Relaxed structures from a DFT study of the aqueous cleavage of the Si-O bond of SiF3-OSi(OH)3 (a cluster model of SiO2) by water (helped by H3PO4); 3 further explicit waters

They can include metastable forms and fragments. Learned potentials proposed many of the starting structures.

The reactants' complex (3 F, 14 H, 12 O, 1 P and 2 Si atoms, singlet), relaxed in B3LYP-D4 in a continuum of water:
32
pbc="F F F"
O 0.679 1.082 -1.874
Si -0.927 1.28 -1.986
O -1.731 -0.136 -2.154
O -1.26 2.375 -3.139
O -1.538 1.904 -0.611
Si -2.044 2.392 0.797
F -2.891 1.299 1.565
F -3.014 3.637 0.617
F -0.886 2.896 1.749
O 1.107 -3.62 2.142
O -0.304 -0.056 1.537
P 1.246 -0.199 1.336
O 1.865 1.169 1.755
O 1.813 -1.161 2.43
O 1.573 -0.623 -0.068
O -1.732 -1.705 0.187
O 1.924 2.933 -0.124
O 0.536 -3.147 -0.475
H 1.035 0.374 -1.259
H -1.526 -0.721 -2.9
H -0.898 2.269 -4.031
H 1.844 -4.236 2.283
H 0.925 -3.641 1.17
H -0.886 -0.734 1.023
H 1.868 1.897 1.035
H 1.546 -2.147 2.342
H -1.892 -1.202 -0.64
H -1.063 -2.376 -0.08
H 1.324 3.679 0.036
H 1.527 2.439 -0.873
H 0.767 -3.636 -1.279
H 1.015 -2.286 -0.514

The products' complex (3 F, 14 H, 12 O, 1 P and 2 Si atoms, singlet), relaxed in B3LYP-D4 in a continuum of water:
32
pbc="F F F"
O -0.323 -2.279 -3.213
Si -0.782 -1.381 -1.931
O -0.4 -2.15 -0.54
O -2.361 -1.046 -2.064
O 0.164 -0.025 -1.921
Si -1.177 2.586 -0.05
F -1.621 3.915 0.698
F -2.123 2.511 -1.329
F 0.287 2.825 -0.606
O 2.074 -3.382 -0.023
O 0.421 -0.435 1.382
P 1.89 -0.165 1.2
O 2.468 0.898 2.179
O 2.786 -1.409 1.475
O 2.183 0.339 -0.261
O -1.378 1.3 0.856
O 0.955 2.983 2.31
O -3.591 -0.321 0.191
H -0.925 -2.951 -3.565
H -0.226 -1.585 0.255
H -2.863 -0.794 -1.239
H 2.619 -3.448 -0.823
H 1.191 -3.076 -0.334
H 0.114 0.61 -2.652
H 1.906 1.749 2.258
H 2.559 -2.219 0.886
H -0.643 0.634 1.088
H 1.434 0.224 -0.92
H 1.407 3.819 2.116
H 0.552 3.109 3.184
H -3.713 -1.063 0.803
H -2.883 0.227 0.589

An intermediate (3 F, 14 H, 12 O, 1 P and 2 Si atoms, singlet), relaxed in B3LYP-D4 in a continuum of water:
32
pbc="F F F"
O -0.001 -3.497 -1.176
Si 0.021 -2.18 -0.212
O 1.507 -1.465 -0.167
O -0.306 -2.636 1.321
O -1.101 -1.169 -0.768
Si -1.731 -0.11 -1.851
F -0.436 -0.312 -2.948
F -3.089 0.17 -0.824
F -2.753 -0.688 -2.984
O -2.491 1.016 1.695
O 0.933 2.081 1.454
P 1.026 0.874 2.321
O 1.369 1.363 3.783
O 2.171 -0.131 1.965
O -0.274 0.011 2.358
O 2.116 0.172 -2.213
O -1.35 1.527 -1.779
O 1.032 2.249 -1.074
H 0.635 -4.211 -1.02
H 1.819 -0.93 -0.943
H -0.343 -1.896 1.958
H -2.775 0.675 0.818
H -3.193 0.766 2.315
H 0.087 2.026 -1.385
H 1.408 0.669 4.465
H 1.989 -0.685 1.136
H 1.34 -0.018 -2.783
H 2.903 0.15 -2.779
H -1.972 2.06 -1.259
H -1.182 0.449 2.094
H 1.03 2.152 -0.048
H 1.607 1.517 -1.469

An intermediate (3 F, 14 H, 12 O, 1 P and 2 Si atoms, singlet), relaxed in B3LYP-D4 in a continuum of water:
32
pbc="F F F"
O -1.009 -1.365 1.418
Si -2.199 -1.018 0.335
O -3.679 -1.421 0.893
O -1.934 -1.768 -1.079
O -2.241 0.599 0.224
Si -1.97 2.048 -0.447
F -3.073 2.879 0.468
F -2.748 2.411 -1.822
F -0.748 2.957 0.134
O 1.068 -2.987 0.774
O 0.786 0.516 1.842
P 1.951 0.311 0.804
O 2.969 1.443 1.103
O 2.742 -0.988 1.179
O 1.444 0.277 -0.609
O -0.628 1.37 -1.602
O 2.017 3.745 0.473
O 0.653 -2.083 -1.741
H -0.368 -2.1 1.239
H -3.891 -2.357 1.024
H -1.003 -1.889 -1.405
H 1.236 -3.91 1.018
H 0.981 -2.954 -0.209
H 0.039 -0.152 1.751
H 2.638 2.381 0.845
H 2.196 -1.831 1.069
H 0.213 0.958 -1.186
H -0.921 0.782 -2.318
H 1.073 3.573 0.3
H 2.371 4.081 -0.366
H 0.974 -2.286 -2.632
H 1.057 -1.223 -1.477

An intermediate (3 F, 14 H, 12 O, 1 P and 2 Si atoms, singlet), relaxed in B3LYP-D4 in a continuum of water:
32
pbc="F F F"
O -1.191 -2.004 1.725
Si -2.067 -1.255 0.592
O -3.595 -1.241 1.137
O -1.98 -1.914 -0.885
O -1.481 0.331 0.506
Si -1.981 1.754 -0.564
F -3.369 0.944 -0.815
F -2.495 3.02 -1.512
F -1.858 2.694 0.749
O 1.23 -2.969 0.93
O 0.739 0.698 1.515
P 1.957 0.401 0.688
O 3.04 1.516 0.783
O 2.75 -0.872 1.1
O 1.551 0.184 -0.824
O -0.623 1.467 -1.475
O 2.067 3.88 0.431
O 0.587 -2.362 -1.626
H -0.311 -2.398 1.497
H -4.248 -0.684 0.687
H -1.078 -2.087 -1.263
H 1.549 -3.842 1.207
H 1.07 -3.011 -0.045
H -0.548 0.488 0.992
H 2.677 2.461 0.638
H 2.212 -1.736 1.08
H -0.477 2.084 -2.21
H 0.724 0.689 -1.113
H 1.112 3.85 0.605
H 2.142 4.168 -0.494
H 0.844 -2.751 -2.476
H 1.051 -1.502 -1.561

An intermediate (3 F, 14 H, 12 O, 1 P and 2 Si atoms, singlet), relaxed in B3LYP-D4 in a continuum of water:
32
pbc="F F F"
O -1.079 -1.353 0.466
Si -1.855 0.038 0.065
O -1.334 0.605 -1.377
O -3.443 -0.344 0.064
O -1.568 1.185 1.166
Si -0.486 2.163 1.918
F 0.335 3.244 1.004
F -1.632 3.333 2.265
F -0.236 1.961 3.528
O 0.438 -2.278 -1.55
O 2.65 -0.732 1.471
P 1.539 -0.168 2.291
O 0.405 -1.209 2.631
O 2.124 0.227 3.708
O 0.891 1.052 1.621
O 1.216 1.65 -1.541
O -1.164 -1.139 -3.441
O 2.363 -0.582 -1.066
H -0.521 -1.791 -0.232
H 0.268 1.372 -1.524
H -4.096 0.358 -0.073
H 0.656 -3.217 -1.655
H -0.085 -2.011 -2.345
H 1.308 2.247 -0.78
H -0.208 -1.375 1.852
H 1.505 0.728 4.272
H -0.776 -0.791 -4.261
H 1.936 0.343 -1.251
H -1.352 0.008 -2.169
H -1.973 -1.602 -3.715
H 1.658 -1.275 -1.294
H 2.514 -0.647 -0.053

An intermediate (3 F, 14 H, 12 O, 1 P and 2 Si atoms, singlet), relaxed in B3LYP-D4 in a continuum of water:
32
pbc="F F F"
O -1.573 -0.268 2.441
Si -1.253 1.197 1.76
O -1.785 2.454 2.659
O -2.174 1.231 0.386
O 0.313 1.192 1.517
Si 1.719 1.632 0.668
F 3.04 1.871 -0.349
F 1.402 3.277 0.714
F 2.671 1.652 2.04
O 2.056 -0.181 0.435
O -2.544 -0.884 -1.106
P -1.286 -1.555 -1.756
O -1.843 -2.372 -2.984
O -0.796 -2.731 -0.859
O -0.229 -0.562 -2.109
O 0.669 1.599 -0.956
O 0.268 -1.974 1.37
O 2.448 -1.158 -1.946
H -2.485 -0.519 2.652
H -1.244 2.759 3.404
H -2.196 2.043 -0.146
H 1.11 2.042 -1.699
H 2.307 -0.525 -0.483
H 0.618 -2.672 1.945
H 2.97 -0.603 -2.547
H -0.369 -2.466 0.027
H 0.293 0.741 -1.323
H -0.428 -1.498 1.886
H 1.4 -0.82 0.827
H -2.386 -0.057 -0.551
H -2.203 -1.831 -3.71
H 1.509 -1.016 -2.206

An intermediate (3 F, 14 H, 12 O, 1 P and 2 Si atoms, singlet), relaxed in B3LYP-D4 in a continuum of water:
32
pbc="F F F"
O 2.106 1.121 -1.098
Si 2.228 0.147 0.196
O 2.314 0.911 1.62
O 3.582 -0.747 0.109
O 0.848 -0.821 0.207
Si 0.248 -2.263 -0.949
F 0.416 -3.288 0.354
F 1.867 -2.39 -1.392
F -0.2 -3.474 -2
O 0.095 -1.015 -2.332
O -0.534 1.398 -1.756
P -1.668 1.776 -0.849
O -1.322 2.845 0.223
O -2.823 2.536 -1.619
O -2.288 0.541 -0.135
O -1.362 -1.784 -0.537
O -0.621 -0.623 2.353
O -0.061 2.037 2.317
H 1.197 1.4 -1.36
H 1.549 1.463 1.912
H 3.562 -1.478 -0.53
H -1.885 -0.4 -0.315
H -0.218 -0.067 -2.136
H -0.187 2.585 3.108
H -0.819 2.53 1.056
H -3.11 2.109 -2.446
H -1.798 -2.382 0.085
H -0.311 -1.172 3.092
H -1.532 -0.91 2.176
H 0.865 -0.955 -2.922
H 0.271 -0.768 1.039
H -0.408 1.137 2.53
